Relaxed structures from a DFT study of an O vacancy in a stack of monoclinic HfO2(010) between Mo(110) electrodes

They can include metastable forms and reference structures, such as a clean host or a free molecule. Learned potentials proposed many of the starting structures, and made any amorphous part.

A periodic cell (Hf56Mo75O111), relaxed in r2SCAN:
242
Lattice="10.59 0 0 -1.6816 10.0883 0 0.6864 0.2743 29.7696" pbc="T T T"
Mo 9.115 2.891 0.05
Mo 1.207 3.583 0.01
Mo 6.782 7.612 0.009
Mo 1.371 6.31 0.102
Mo 1.674 8.889 0.051
Mo 8.978 0.198 0.155
Mo 6.651 5.005 0.152
Mo 4.926 0.574 2.124
Mo 5.136 3.257 2.149
Mo 2.706 5.28 2.138
Mo 2.992 7.972 2.142
Mo 7.577 1.222 2.159
Mo -0.231 1.908 2.224
Mo 2.432 2.586 2.179
Mo 7.887 3.948 2.167
Mo -0.057 4.593 2.193
Mo 5.373 5.928 2.177
Mo 8.129 6.666 2.192
Mo 0.229 7.255 2.189
Mo 5.674 8.638 2.157
Mo 8.411 9.324 2.194
Mo 0.515 9.983 2.164
Mo 1.736 8.969 4.346
Mo 8.825 0.223 4.395
Mo 0.952 0.906 4.373
Mo 3.662 1.575 4.353
Mo 6.379 2.258 4.351
Mo 9.071 2.92 4.394
Mo 1.214 3.598 4.372
Mo 3.916 4.268 4.362
Mo 6.627 4.948 4.396
Mo 9.34 5.6 4.404
Mo 1.463 6.267 4.379
Mo 4.183 6.949 4.38
Mo 6.894 7.618 4.37
Mo -0.991 8.303 4.412
Mo 4.431 9.636 4.384
Mo 4.909 0.553 6.539
Mo 7.595 1.221 6.566
Mo 10.304 1.908 6.594
Mo 2.479 2.603 6.564
Mo 5.142 3.245 6.58
Mo 7.859 3.928 6.613
Mo -0.022 4.611 6.608
Mo 2.684 5.269 6.574
Mo 5.425 5.95 6.61
Mo 0.24 7.293 6.567
Mo 2.937 7.921 6.555
Mo 5.64 8.631 6.621
Mo 8.342 9.288 6.6
Mo 0.484 9.998 6.56
Mo 8.114 6.617 6.68
Mo 1.673 9.042 8.523
Mo 0.946 0.921 8.635
Mo 6.317 2.194 8.646
Mo 8.734 0.238 8.741
Mo 9.09 2.877 8.712
Mo 1.346 3.509 8.742
Mo 9.505 5.586 8.73
Mo 4.042 6.991 8.708
Mo 3.922 4.296 8.804
Mo 6.463 4.935 8.844
Mo 4.475 9.621 8.777
Mo 3.734 1.59 8.871
Mo 1.425 6.183 8.869
Mo 6.998 7.586 8.857
Mo -1.036 8.374 8.94
O 0.674 8.932 10.347
O 6.862 3.4 10.365
O 9.461 4.138 10.387
O 3.859 8.415 10.51
O 6.905 6.111 10.565
O 9.02 1.296 10.682
O 3.587 1.366 10.871
O 1.521 6.396 10.934
Hf 0.024 2.512 11.28
Hf 5.229 2.555 11.341
Hf 5.398 7.368 11.316
Hf 7.939 9.535 11.349
Hf 2.32 9.55 11.443
Hf 2.719 4.898 11.52
Hf -0.232 7.351 11.456
Hf 7.953 4.676 11.715
O 0.418 0.74 12.284
O 5.675 0.823 12.257
O 4.44 5.902 12.307
O 9.685 5.715 12.439
O 6.412 8.662 12.478
O 1.373 3.474 12.636
O 4.01 3.481 12.806
O 8.915 8.339 12.845
O 0.847 8.49 12.812
O 9.268 3.244 12.893
O 6.628 3.483 12.896
O 3.301 8.614 13.128
O 7.097 5.959 13.164
O 3.197 0.759 13.392
O 1.993 5.773 13.385
Hf 0.195 4.832 13.884
Hf 5.393 4.923 13.861
Hf -0.431 9.809 13.868
Hf 5.117 0.347 14.123
Hf 2.764 2.655 14.26
Hf 7.297 7.719 14.264
Hf 8.044 2.768 14.447
Hf 2.041 7.526 14.359
O 1.137 1.529 14.914
O 0.184 6.582 14.947
O 5.463 6.645 14.909
O 6.438 1.598 14.999
O 8.764 9.058 15.299
O 4.19 3.936 15.362
O 9.494 4.018 15.382
O 1.557 3.95 15.452
O 6.845 4.071 15.507
O 6.162 8.932 15.506
O 0.803 8.982 15.484
O 3.394 9.018 15.589
O 3.9 1.436 15.672
O 9.043 1.522 15.693
O 8.158 6.617 15.801
O 2.895 6.574 15.917
Hf 0.166 2.575 16.457
Hf 4.69 7.647 16.486
Hf -0.68 7.651 16.46
Hf 5.459 2.64 16.562
Hf 7.323 9.891 16.885
Hf 2.871 4.851 16.952
Hf 8.168 4.929 16.961
Hf 2.03 9.835 17.029
O 10.773 0.857 17.528
O 5.433 0.889 17.631
O 4.672 5.859 17.551
O 9.929 5.915 17.565
O 4.091 3.444 18.039
O 1.439 3.463 17.95
O 6.746 3.489 17.989
O 9.389 3.461 17.998
O 0.596 8.505 17.987
O 5.886 8.52 18.008
O 8.533 8.518 18.002
O 3.246 8.508 18.122
O 2.79 0.889 18.412
O 8.097 0.873 18.379
O 2.002 5.882 18.473
O 7.277 5.923 18.465
Hf 0.222 4.851 19.079
Hf 5.518 4.876 19.122
Hf -0.637 9.906 19.073
Hf 4.672 9.901 19.113
Hf 2.789 2.605 19.539
Hf 8.11 2.599 19.504
Hf 7.247 7.673 19.524
Hf 1.954 7.627 19.564
O 1.04 1.567 20.136
O 0.186 6.604 20.148
O 6.363 1.562 20.181
O 5.478 6.623 20.167
O 9.516 3.991 20.515
O 8.668 9.031 20.513
O 1.579 3.998 20.635
O 4.225 3.993 20.566
O 6.878 3.997 20.632
O 0.722 9.041 20.633
O 3.379 9.035 20.595
O 6.021 9.039 20.659
O 9.001 1.55 20.994
O 3.681 1.567 21.042
O 8.116 6.61 21.041
O 2.828 6.603 21.083
Hf 0.156 2.614 21.669
Hf 5.462 2.603 21.684
Hf -0.716 7.646 21.672
Hf 4.591 7.635 21.72
Hf 2.878 4.856 22.149
Hf 8.153 4.858 22.113
Hf 2.009 9.895 22.117
Hf 7.301 9.907 22.1
O 10.769 0.834 22.689
O 5.457 0.855 22.748
O 9.935 5.871 22.696
O 4.654 5.869 22.756
O 9.392 3.432 23.136
O 1.478 3.484 23.136
O 6.759 3.456 23.137
O 0.554 8.525 23.146
O 3.199 8.505 23.249
O 5.838 8.504 23.19
O 8.49 8.49 23.173
O 4.12 3.464 23.265
O 8.097 0.811 23.61
O 2.884 0.804 23.688
O 2.028 5.9 23.698
O 7.295 5.887 23.68
Hf 0.217 4.883 24.249
Hf 5.541 4.833 24.319
Hf -0.702 9.911 24.259
Hf 4.591 9.912 24.286
Hf 2.855 2.577 24.702
Hf 8.169 2.57 24.67
Hf 1.853 7.671 24.725
Hf 7.186 7.668 24.702
O 1.081 1.615 25.171
O 0.091 6.653 25.246
O 6.414 1.516 25.366
O 5.411 6.599 25.362
O 9.517 4.016 25.569
O 8.521 9.078 25.644
O 6.929 3.902 25.786
O 4.299 4.038 25.835
O 3.228 9.073 25.777
O 1.611 3.948 25.89
O 0.558 8.991 25.868
O 5.87 8.996 25.892
O 9.245 1.499 26.086
O 3.874 1.677 26.248
O 2.685 6.664 26.337
O 7.989 6.696 26.313
Hf 4.442 7.672 26.817
Hf 0.345 2.57 26.903
Hf 9.731 7.693 26.881
Hf 5.682 2.565 27.01
Hf 8.282 4.841 27.171
Hf 2.952 4.861 27.208
Hf 1.554 10.143 27.243
Hf 6.995 10.069 27.224
O 1.492 1.02 27.598
O 10.04 5.829 27.622
O 7.203 1.326 27.91
O 9.331 3.265 27.915
O 4.535 5.989 28.05
O 6.635 4.098 28.286
O 8.508 9.051 28.302
O 4.956 0.344 28.38
Mo 5.029 9.981 29.548
Mo 1.693 1.275 29.631
Mo 10.05 6.01 29.618
Mo 4.552 4.487 29.666
Mo 4.97 7.286 29.706
Mo -0.301 8.569 29.696
Mo 4.33 1.879 29.758
Mo 7.154 2.488 29.754

A periodic cell (Hf56Mo75O111), relaxed in HSE06:
242
Lattice="10.59 0 0 -1.6816 10.0883 0 0.6864 0.2743 29.7696" pbc="T T T"
Mo 3.655 1.614 0.023
Mo 6.476 2.224 0.01
Mo 9.134 2.868 0.076
Mo 1.247 3.573 0.073
Mo 6.81 7.628 0.053
Mo 1.68 8.89 0.116
Mo 9.005 0.204 0.195
Mo 6.683 4.998 0.18
Mo 1.373 6.326 0.165
Mo 4.957 0.575 2.154
Mo 7.602 1.229 2.178
Mo 2.461 2.576 2.214
Mo 5.16 3.256 2.164
Mo 7.915 3.953 2.181
Mo -0.034 4.584 2.215
Mo 2.729 5.286 2.173
Mo 5.4 5.929 2.188
Mo 8.155 6.676 2.223
Mo 0.247 7.244 2.219
Mo 3.022 7.973 2.166
Mo 5.704 8.643 2.186
Mo 8.434 9.337 2.219
Mo 0.542 9.981 2.194
Mo -0.205 1.909 2.253
Mo 8.863 0.228 4.423
Mo 0.993 0.904 4.399
Mo 3.7 1.584 4.377
Mo 6.421 2.261 4.375
Mo 9.107 2.918 4.411
Mo 1.245 3.594 4.399
Mo 3.95 4.269 4.37
Mo 6.66 4.949 4.399
Mo 9.375 5.596 4.426
Mo 1.495 6.263 4.383
Mo 4.218 6.96 4.382
Mo 6.934 7.628 4.377
Mo -0.952 8.309 4.443
Mo 1.764 8.969 4.361
Mo 4.469 9.648 4.401
Mo 2.962 7.936 6.527
Mo 4.949 0.54 6.567
Mo 7.65 1.244 6.585
Mo 10.351 1.897 6.627
Mo 2.521 2.599 6.569
Mo 5.2 3.257 6.587
Mo 7.905 3.932 6.624
Mo 0.016 4.606 6.601
Mo 2.718 5.274 6.562
Mo 5.463 5.961 6.593
Mo 0.288 7.313 6.593
Mo 5.686 8.635 6.629
Mo 8.406 9.309 6.633
Mo 0.554 10.015 6.609
Mo 8.125 6.608 6.674
Mo 4.019 7.021 8.63
Mo 1.126 0.886 8.689
Mo 6.343 2.248 8.664
Mo 9.162 2.847 8.717
Mo 1.389 3.519 8.713
Mo 9.508 5.593 8.724
Mo -0.915 8.285 8.747
Mo 1.791 8.937 8.691
Mo 4.524 9.688 8.741
Mo 8.776 0.182 8.778
Mo 3.814 1.665 8.837
Mo 3.926 4.344 8.767
Mo 6.441 5.023 8.86
Mo 1.405 6.16 8.899
Mo 7.018 7.617 8.861
O 3.493 8.528 10.226
O 6.795 3.504 10.348
O 9.388 4.213 10.345
O 0.414 9.194 10.324
O 8.999 1.492 10.521
O 6.739 6.263 10.616
O 3.583 1.458 10.822
O 1.443 6.465 10.937
Hf 5.089 7.411 11.187
Hf 0.001 2.668 11.261
Hf 5.23 2.557 11.381
Hf -0.303 7.409 11.35
Hf 2.664 4.948 11.578
Hf 7.898 4.764 11.705
Hf 2.086 9.752 11.711
Hf 7.392 9.973 11.794
O 5.531 0.765 12.289
O 0.187 0.887 12.305
O 4.416 5.899 12.298
O 9.63 5.868 12.423
O 1.319 3.573 12.591
O 5.974 8.62 12.639
O 9.242 3.414 12.841
O 3.962 3.495 12.794
O 6.592 3.5 12.841
O 0.688 8.49 12.821
O 8.599 8.533 12.798
O 3.285 8.476 12.945
O 7.103 5.93 13.226
O 2.848 0.8 13.253
O 1.935 5.841 13.369
Hf 0.144 4.874 13.883
Hf 5.376 4.898 13.878
Hf 4.665 9.84 13.868
Hf -0.594 9.88 13.856
Hf 2.759 2.564 14.283
Hf 8.027 2.591 14.317
Hf 1.988 7.615 14.348
Hf 7.279 7.642 14.302
O 6.322 1.519 14.912
O 1.009 1.557 14.898
O 5.427 6.654 14.918
O 0.146 6.607 14.955
O 4.176 3.97 15.343
O 8.694 9.015 15.344
O 1.529 3.951 15.415
O 6.813 3.973 15.447
O 9.477 3.98 15.355
O 3.398 9.029 15.422
O 6.052 9.012 15.399
O 0.732 9.021 15.451
O 8.966 1.541 15.789
O 3.667 1.562 15.818
O 8.111 6.595 15.82
O 2.824 6.598 15.901
Hf 0.125 2.59 16.453
Hf 5.423 2.582 16.461
Hf -0.703 7.639 16.482
Hf 4.59 7.629 16.501
Hf 2.837 4.83 16.912
Hf 8.131 4.844 16.906
Hf 2.017 9.892 16.91
Hf 7.311 9.893 16.891
O 10.744 0.84 17.527
O 4.609 5.864 17.549
O 5.447 0.852 17.556
O 9.885 5.883 17.554
O 1.417 3.46 17.939
O 5.878 8.511 17.945
O 4.071 3.453 18.033
O 6.714 3.455 17.951
O 9.362 3.452 18.009
O 0.587 8.503 17.959
O 8.518 8.507 18.018
O 3.232 8.513 18.062
O 2.803 0.841 18.431
O 8.091 0.838 18.412
O 1.966 5.875 18.447
O 7.243 5.884 18.425
Hf 5.498 4.843 19.076
Hf 0.204 4.851 19.066
Hf -0.635 9.896 19.061
Hf 4.656 9.893 19.076
Hf 2.787 2.584 19.514
Hf 8.087 2.584 19.494
Hf 1.943 7.625 19.52
Hf 7.235 7.626 19.503
O 1.037 1.553 20.131
O 0.187 6.597 20.144
O 6.336 1.544 20.161
O 5.476 6.595 20.151
O 9.51 3.974 20.522
O 8.665 9.009 20.521
O 1.575 3.975 20.634
O 4.221 3.971 20.566
O 6.868 3.97 20.625
O 0.721 9.017 20.636
O 3.374 9.014 20.567
O 6.016 9.006 20.639
O 8.992 1.544 21
O 3.681 1.558 21.046
O 8.126 6.588 21.023
O 2.831 6.592 21.059
Hf 0.154 2.6 21.66
Hf 5.453 2.589 21.674
Hf -0.716 7.637 21.664
Hf 4.587 7.617 21.693
Hf 2.877 4.848 22.131
Hf 8.154 4.841 22.1
Hf 2.013 9.884 22.106
Hf 7.302 9.89 22.08
O 10.76 0.826 22.7
O 9.921 5.867 22.713
O 5.455 0.846 22.756
O 4.644 5.863 22.76
O 6.761 3.449 23.141
O 9.394 3.433 23.144
O 1.477 3.481 23.148
O 0.557 8.517 23.157
O 3.202 8.504 23.246
O 5.84 8.497 23.187
O 8.491 8.486 23.178
O 4.12 3.464 23.275
O 8.106 0.795 23.617
O 2.878 0.794 23.683
O 2.019 5.896 23.691
O 7.287 5.88 23.671
Hf 0.223 4.88 24.242
Hf 5.551 4.829 24.307
Hf -0.693 9.902 24.255
Hf 4.608 9.902 24.281
Hf 2.864 2.559 24.705
Hf 8.186 2.552 24.672
Hf 1.869 7.662 24.73
Hf 7.2 7.657 24.703
O 1.1 1.594 25.195
O 0.12 6.643 25.278
O 6.45 1.499 25.392
O 5.437 6.586 25.378
O 9.55 3.988 25.587
O 8.549 9.052 25.659
O 6.956 3.888 25.795
O 3.265 9.038 25.785
O 1.648 3.917 25.928
O 4.332 4.024 25.86
O 0.588 8.988 25.894
O 5.897 8.979 25.914
O 9.255 1.486 26.123
O 3.915 1.653 26.249
O 2.73 6.636 26.333
O 8.025 6.675 26.305
Hf 4.47 7.646 26.828
Hf 0.364 2.548 26.92
Hf 9.748 7.686 26.884
Hf 5.713 2.575 27.011
Hf 2.986 4.849 27.23
Hf 8.318 4.826 27.178
Hf 6.988 10.068 27.26
Hf 1.578 10.151 27.271
O 1.526 1.019 27.639
O 10.048 5.834 27.663
O 7.194 1.307 27.96
O 9.382 3.273 27.95
O 4.546 5.983 28.097
O 6.696 4.083 28.307
O 8.516 9.086 28.354
O 4.957 0.308 28.455
Mo 10.055 6.034 29.636
Mo 5.021 9.984 29.593
Mo 1.722 1.287 29.662
Mo 4.551 4.491 29.711
Mo -0.303 8.558 29.72
Mo 4.998 7.292 29.755

A periodic cell (Hf56Mo75O111), relaxed in HSE06:
242
Lattice="10.59 0 0 -1.6816 10.0883 0 0.6864 0.2743 29.7696" pbc="T T T"
Mo 3.616 1.651 0.015
Mo 6.412 2.254 0.012
Mo 6.757 7.652 0.05
Mo 9.094 2.892 0.065
Mo 1.178 3.587 0.059
Mo 1.639 8.917 0.113
Mo 8.959 0.223 0.196
Mo 6.623 5.022 0.163
Mo 1.318 6.359 0.16
Mo 4.892 0.604 2.154
Mo 7.535 1.252 2.173
Mo 2.4 2.602 2.204
Mo 5.103 3.291 2.167
Mo 7.855 3.981 2.165
Mo -0.094 4.617 2.212
Mo 2.671 5.31 2.164
Mo 5.348 5.957 2.193
Mo 8.092 6.699 2.219
Mo 0.19 7.275 2.219
Mo 2.965 8 2.167
Mo 5.644 8.668 2.182
Mo 8.374 9.358 2.217
Mo 0.479 10.007 2.189
Mo -0.268 1.936 2.252
Mo 8.788 0.254 4.417
Mo 0.918 0.94 4.384
Mo 3.624 1.609 4.366
Mo 6.351 2.299 4.356
Mo 9.025 2.953 4.401
Mo 1.181 3.634 4.383
Mo 3.877 4.303 4.368
Mo 6.591 4.986 4.404
Mo 9.298 5.627 4.409
Mo 1.427 6.302 4.395
Mo 4.156 6.987 4.392
Mo 6.858 7.656 4.376
Mo -1.026 8.342 4.443
Mo 1.701 9.002 4.358
Mo 4.395 9.671 4.4
Mo 4.878 0.599 6.535
Mo 7.551 1.256 6.574
Mo 10.268 1.939 6.597
Mo 2.438 2.65 6.564
Mo 5.107 3.282 6.585
Mo 7.829 3.961 6.607
Mo -0.06 4.653 6.596
Mo 2.655 5.317 6.567
Mo 5.398 5.99 6.607
Mo 0.211 7.335 6.568
Mo 2.889 7.968 6.564
Mo 5.599 8.671 6.632
Mo 8.298 9.322 6.608
Mo 0.459 10.037 6.591
Mo 8.075 6.65 6.698
Mo 1.639 9.088 8.535
Mo 0.89 0.971 8.624
Mo 6.261 2.256 8.637
Mo 8.686 0.297 8.729
Mo 9.042 2.928 8.67
Mo 1.324 3.545 8.685
Mo 9.476 5.588 8.695
Mo 3.996 7.044 8.695
Mo 3.891 4.341 8.769
Mo 4.413 9.669 8.751
Mo 3.716 1.647 8.901
Mo 6.401 4.985 8.87
Mo 1.388 6.199 8.856
Mo 6.961 7.632 8.886
Mo -1.072 8.419 8.922
O 6.817 3.448 10.353
O 9.431 4.133 10.369
O 3.736 8.498 10.444
O 0.705 8.965 10.395
O 6.78 6.163 10.589
O 8.921 1.286 10.72
O 3.622 1.391 10.882
O 1.475 6.351 10.905
Hf -0.039 2.505 11.25
Hf 5.232 7.422 11.276
Hf 7.869 9.549 11.326
Hf 5.276 2.501 11.396
Hf -0.233 7.348 11.405
Hf 2.71 4.877 11.513
Hf 2.234 9.632 11.64
Hf 7.934 4.729 11.667
O 0.301 0.735 12.281
O 5.694 0.737 12.323
O 4.447 5.866 12.285
O 9.677 5.739 12.433
O 1.328 3.506 12.534
O 6.183 8.802 12.638
O 4.004 3.46 12.788
O 8.819 8.339 12.811
O 0.829 8.435 12.847
O 9.249 3.267 12.873
O 6.63 3.505 12.877
O 3.411 8.401 13.011
O 7.11 5.957 13.177
O 2.976 0.738 13.292
O 1.994 5.783 13.365
Hf 5.376 4.919 13.843
Hf -0.463 9.83 13.842
Hf 0.227 4.821 13.851
Hf 4.659 9.739 13.918
Hf 2.827 2.507 14.259
Hf 7.365 7.643 14.278
Hf 8.049 2.781 14.425
Hf 2.038 7.545 14.361
O 1.084 1.516 14.889
O 6.47 1.497 14.881
O 5.467 6.687 14.893
O 0.208 6.56 14.964
O 4.236 3.947 15.336
O 8.757 9.014 15.318
O 1.583 3.907 15.411
O 9.513 4.008 15.373
O 3.451 9.004 15.445
O 6.123 9.042 15.354
O 6.855 4.03 15.491
O 0.802 8.971 15.473
O 9.044 1.522 15.689
O 3.751 1.535 15.815
O 8.157 6.598 15.819
O 2.886 6.561 15.919
Hf 0.185 2.57 16.43
Hf 5.462 2.565 16.475
Hf -0.649 7.629 16.471
Hf 4.644 7.588 16.523
Hf 2.883 4.791 16.913
Hf 2.06 9.869 16.928
Hf 7.364 9.895 16.873
Hf 8.184 4.881 16.963
O 10.782 0.839 17.514
O 4.666 5.832 17.547
O 5.495 0.837 17.551
O 9.926 5.894 17.577
O 1.462 3.441 17.931
O 5.927 8.508 17.923
O 4.123 3.421 18.024
O 9.408 3.443 17.997
O 6.758 3.452 17.957
O 0.626 8.491 17.966
O 8.558 8.51 18.003
O 3.278 8.495 18.06
O 2.839 0.832 18.421
O 8.131 0.841 18.378
O 2.016 5.854 18.443
O 7.279 5.891 18.445
Hf 0.255 4.833 19.075
Hf 5.539 4.829 19.099
Hf -0.599 9.885 19.063
Hf 4.702 9.881 19.08
Hf 2.823 2.569 19.519
Hf 8.128 2.575 19.492
Hf 1.978 7.609 19.524
Hf 7.275 7.637 19.512
O 1.072 1.543 20.126
O 0.23 6.581 20.148
O 5.509 6.596 20.147
O 6.375 1.535 20.152
O 9.543 3.964 20.512
O 8.699 9.002 20.51
O 1.609 3.964 20.626
O 4.253 3.961 20.559
O 6.902 3.962 20.62
O 0.751 9.008 20.629
O 3.407 9.006 20.557
O 6.049 9.008 20.625
O 3.714 1.545 21.037
O 9.025 1.531 20.986
O 8.157 6.582 21.015
O 2.862 6.581 21.054
Hf 0.18 2.593 21.664
Hf 5.483 2.577 21.678
Hf -0.686 7.627 21.667
Hf 4.611 7.61 21.697
Hf 2.901 4.843 22.139
Hf 8.179 4.838 22.107
Hf 2.035 9.875 22.111
Hf 7.326 9.888 22.088
O 5.479 0.836 22.749
O 10.781 0.819 22.694
O 9.944 5.86 22.71
O 4.666 5.856 22.753
O 6.781 3.443 23.131
O 9.415 3.422 23.135
O 1.496 3.478 23.137
O 0.578 8.514 23.151
O 3.223 8.495 23.234
O 5.861 8.496 23.174
O 8.513 8.479 23.163
O 4.142 3.455 23.268
O 8.124 0.793 23.608
O 2.897 0.794 23.672
O 2.039 5.894 23.682
O 7.304 5.877 23.66
Hf 5.568 4.82 24.314
Hf 0.245 4.874 24.252
Hf -0.673 9.897 24.259
Hf 4.625 9.895 24.287
Hf 8.199 2.547 24.674
Hf 2.877 2.556 24.708
Hf 1.885 7.658 24.733
Hf 7.218 7.656 24.701
O 1.112 1.594 25.189
O 0.136 6.638 25.275
O 6.46 1.494 25.388
O 5.452 6.579 25.368
O 9.555 3.988 25.577
O 8.57 9.044 25.639
O 6.959 3.888 25.775
O 3.285 9.027 25.768
O 1.648 3.922 25.906
O 4.33 4.021 25.856
O 0.601 8.987 25.886
O 5.911 8.974 25.902
O 9.257 1.481 26.119
O 3.911 1.647 26.244
O 2.734 6.63 26.326
O 8.032 6.676 26.294
Hf 4.478 7.636 26.819
Hf 0.363 2.557 26.919
Hf 9.751 7.689 26.886
Hf 5.705 2.58 27.011
Hf 2.974 4.844 27.239
Hf 8.315 4.83 27.175
Hf 6.956 10.085 27.274
Hf 1.55 10.158 27.285
O 1.498 1.016 27.634
O 10.041 5.839 27.663
O 9.369 3.272 27.936
O 7.172 1.322 27.963
O 4.53 5.982 28.095
O 6.696 4.088 28.274
O 8.476 9.099 28.35
O 4.927 0.337 28.456
Mo 10.007 6.053 29.641
Mo 4.978 10.003 29.591
Mo 1.676 1.305 29.661
Mo 4.486 4.537 29.748
Mo 4.941 7.317 29.746
Mo -0.356 8.576 29.717
